Relaxed structures: YAg2Ga2

In YAg2Ga2, every Y atom was replaced by Sc, Sr or La. Each began in the structure of YAg2Ga2, and the atoms and the lattice relaxed within its symmetry.

YAg2Ga2 (I4/mmm), relaxed in revTPSS (VASP):
{"group": "I4/mmm", "cell": {"a": 4.226, "c": 10.696}, "sites": [["Ag", "4d", 0, 0.5, 0.25], ["Ga", "4e", 0, 0, 0.3888], ["Y", "2a", 0, 0, 0]]}

YAg2Ga2 (I4/mmm), relaxed in mBEEF (VASP):
{"group": "I4/mmm", "cell": {"a": 4.328, "c": 10.444}, "sites": [["Ag", "4d", 0, 0.5, 0.25], ["Ga", "4e", 0, 0, 0.3846], ["Y", "2a", 0, 0, 0]]}

YAg2Ga2 (I4/mmm), relaxed in HSE06 (our DFT code):
{"group": "I4/mmm", "cell": {"a": 4.268, "c": 10.883}, "sites": [["Ag", "4d", 0, 0.5, 0.25], ["Ga", "4e", 0, 0, 0.3898], ["Y", "2a", 0, 0, 0]]}

YAg2Ga2 (I4/mmm), relaxed in HSE12s (our DFT code):
{"group": "I4/mmm", "cell": {"a": 4.266, "c": 10.95}, "sites": [["Ag", "4d", 0, 0.5, 0.25], ["Ga", "4e", 0, 0, 0.3903], ["Y", "2a", 0, 0, 0]]}

YAg2Ga2 (I4/mmm), relaxed in rev-vdW-DF2 (CP2K):
{"group": "I4/mmm", "cell": {"a": 4.276, "c": 10.86}, "sites": [["Ag", "4d", 0, 0.5, 0.25], ["Ga", "4e", 0, 0, 0.3896], ["Y", "2a", 0, 0, 0]]}

ScAg2Ga2 (I4/mmm), unstable to distortion according to a learned potential, relaxed in PBEsol (our DFT code):
{"group": "I4/mmm", "cell": {"a": 3.982, "c": 11.359}, "sites": [["Ag", "4d", 0, 0.5, 0.25], ["Ga", "4e", 0, 0, 0.3965], ["Sc", "2a", 0, 0, 0]]}

ScAg2Ga2 (I4/mmm), unstable to distortion according to a learned potential, relaxed in revTPSS (VASP):
{"group": "I4/mmm", "cell": {"a": 3.977, "c": 11.407}, "sites": [["Ag", "4d", 0, 0.5, 0.25], ["Ga", "4e", 0, 0, 0.397], ["Sc", "2a", 0, 0, 0]]}

ScAg2Ga2 (I4/mmm), unstable to distortion according to a learned potential, relaxed in mBEEF (VASP) (doubtful: it relaxed to a cell whose proportions differ from the given one's by over 8%):
{"group": "I4/mmm", "cell": {"a": 4.123, "c": 10.892}, "sites": [["Ag", "4d", 0, 0.5, 0.25], ["Ga", "4e", 0, 0, 0.3923], ["Sc", "2a", 0, 0, 0]]}

ScAg2Ga2 (I4/mmm), unstable to distortion according to a learned potential, relaxed in HSE06 (our DFT code):
{"group": "I4/mmm", "cell": {"a": 4.015, "c": 11.627}, "sites": [["Ag", "4d", 0, 0.5, 0.25], ["Ga", "4e", 0, 0, 0.3978], ["Sc", "2a", 0, 0, 0]]}

ScAg2Ga2 (I4/mmm), unstable to distortion according to a learned potential, relaxed in HSE12s (our DFT code):
{"group": "I4/mmm", "cell": {"a": 4.012, "c": 11.702}, "sites": [["Ag", "4d", 0, 0.5, 0.25], ["Ga", "4e", 0, 0, 0.3981], ["Sc", "2a", 0, 0, 0]]}

SrAg2Ga2 (I4/mmm), relaxed in PBEsol (our DFT code):
{"group": "I4/mmm", "cell": {"a": 4.591, "c": 10.08}, "sites": [["Ag", "4d", 0, 0.5, 0.25], ["Ga", "4e", 0, 0, 0.3755], ["Sr", "2a", 0, 0, 0]]}

SrAg2Ga2 (I4/mmm), relaxed in revTPSS (VASP):
{"group": "I4/mmm", "cell": {"a": 4.599, "c": 10.111}, "sites": [["Ag", "4d", 0, 0.5, 0.25], ["Ga", "4e", 0, 0, 0.3762], ["Sr", "2a", 0, 0, 0]]}

SrAg2Ga2 (I4/mmm), relaxed in mBEEF (VASP):
{"group": "I4/mmm", "cell": {"a": 4.715, "c": 9.991}, "sites": [["Ag", "4d", 0, 0.5, 0.25], ["Ga", "4e", 0, 0, 0.3716], ["Sr", "2a", 0, 0, 0]]}

SrAg2Ga2 (I4/mmm), relaxed in HSE06 (our DFT code):
{"group": "I4/mmm", "cell": {"a": 4.743, "c": 9.958}, "sites": [["Ag", "4d", 0, 0.5, 0.25], ["Ga", "4e", 0, 0, 0.3736], ["Sr", "2a", 0, 0, 0]]}

SrAg2Ga2 (I4/mmm), relaxed in HSE12s (our DFT code):
{"group": "I4/mmm", "cell": {"a": 4.759, "c": 9.955}, "sites": [["Ag", "4d", 0, 0.5, 0.25], ["Ga", "4e", 0, 0, 0.3736], ["Sr", "2a", 0, 0, 0]]}

LaAg2Ga2 (I4/mmm), relaxed in revTPSS (VASP):
{"group": "I4/mmm", "cell": {"a": 4.443, "c": 10.36}, "sites": [["Ag", "4d", 0, 0.5, 0.25], ["Ga", "4e", 0, 0, 0.383], ["La", "2a", 0, 0, 0]]}

LaAg2Ga2 (I4/mmm), relaxed in HSE06 (our DFT code):
{"group": "I4/mmm", "cell": {"a": 4.508, "c": 10.498}, "sites": [["Ag", "4d", 0, 0.5, 0.25], ["Ga", "4e", 0, 0, 0.383], ["La", "2a", 0, 0, 0]]}

LaAg2Ga2 (I4/mmm), relaxed in HSE12s (our DFT code):
{"group": "I4/mmm", "cell": {"a": 4.518, "c": 10.517}, "sites": [["Ag", "4d", 0, 0.5, 0.25], ["Ga", "4e", 0, 0, 0.3833], ["La", "2a", 0, 0, 0]]}

LaAg2Ga2 (I4/mmm), relaxed in rev-vdW-DF2 (CP2K):
{"group": "I4/mmm", "cell": {"a": 4.517, "c": 10.479}, "sites": [["Ag", "4d", 0, 0.5, 0.25], ["Ga", "4e", 0, 0, 0.3828], ["La", "2a", 0, 0, 0]]}

ScAg2Ga2 (I4/mmm), held on the lattice of YAg2Ga2, relaxed in r2SCAN (our DFT code):
{"group": "I4/mmm", "cell": {"a": 4.267, "c": 10.736}, "sites": [["Ag", "4d", 0, 0.5, 0.25], ["Ga", "4e", 0, 0, 0.3897], ["Sc", "2a", 0, 0, 0]]}

ScAg2Ga2 (I4/mmm), held on the lattice of YAg2Ga2, relaxed in PBEsol (our DFT code):
{"group": "I4/mmm", "cell": {"a": 4.229, "c": 10.644}, "sites": [["Ag", "4d", 0, 0.5, 0.25], ["Ga", "4e", 0, 0, 0.3891], ["Sc", "2a", 0, 0, 0]]}

ScAg2Ga2 (I4/mmm), held on the lattice of YAg2Ga2, relaxed in revTPSS (VASP):
{"group": "I4/mmm", "cell": {"a": 4.227, "c": 10.691}, "sites": [["Ag", "4d", 0, 0.5, 0.25], ["Ga", "4e", 0, 0, 0.3897], ["Sc", "2a", 0, 0, 0]]}

ScAg2Ga2 (I4/mmm), held on the lattice of YAg2Ga2, relaxed in mBEEF (VASP):
{"group": "I4/mmm", "cell": {"a": 4.29, "c": 10.667}, "sites": [["Ag", "4d", 0, 0.5, 0.25], ["Ga", "4e", 0, 0, 0.3879], ["Sc", "2a", 0, 0, 0]]}

ScAg2Ga2 (I4/mmm), held on the lattice of YAg2Ga2, relaxed in HSE06 (our DFT code):
{"group": "I4/mmm", "cell": {"a": 4.285, "c": 10.802}, "sites": [["Ag", "4d", 0, 0.5, 0.25], ["Ga", "4e", 0, 0, 0.39], ["Sc", "2a", 0, 0, 0]]}

ScAg2Ga2 (I4/mmm), held on the lattice of YAg2Ga2, relaxed in HSE12s (our DFT code):
{"group": "I4/mmm", "cell": {"a": 4.266, "c": 10.948}, "sites": [["Ag", "4d", 0, 0.5, 0.25], ["Ga", "4e", 0, 0, 0.3914], ["Sc", "2a", 0, 0, 0]]}
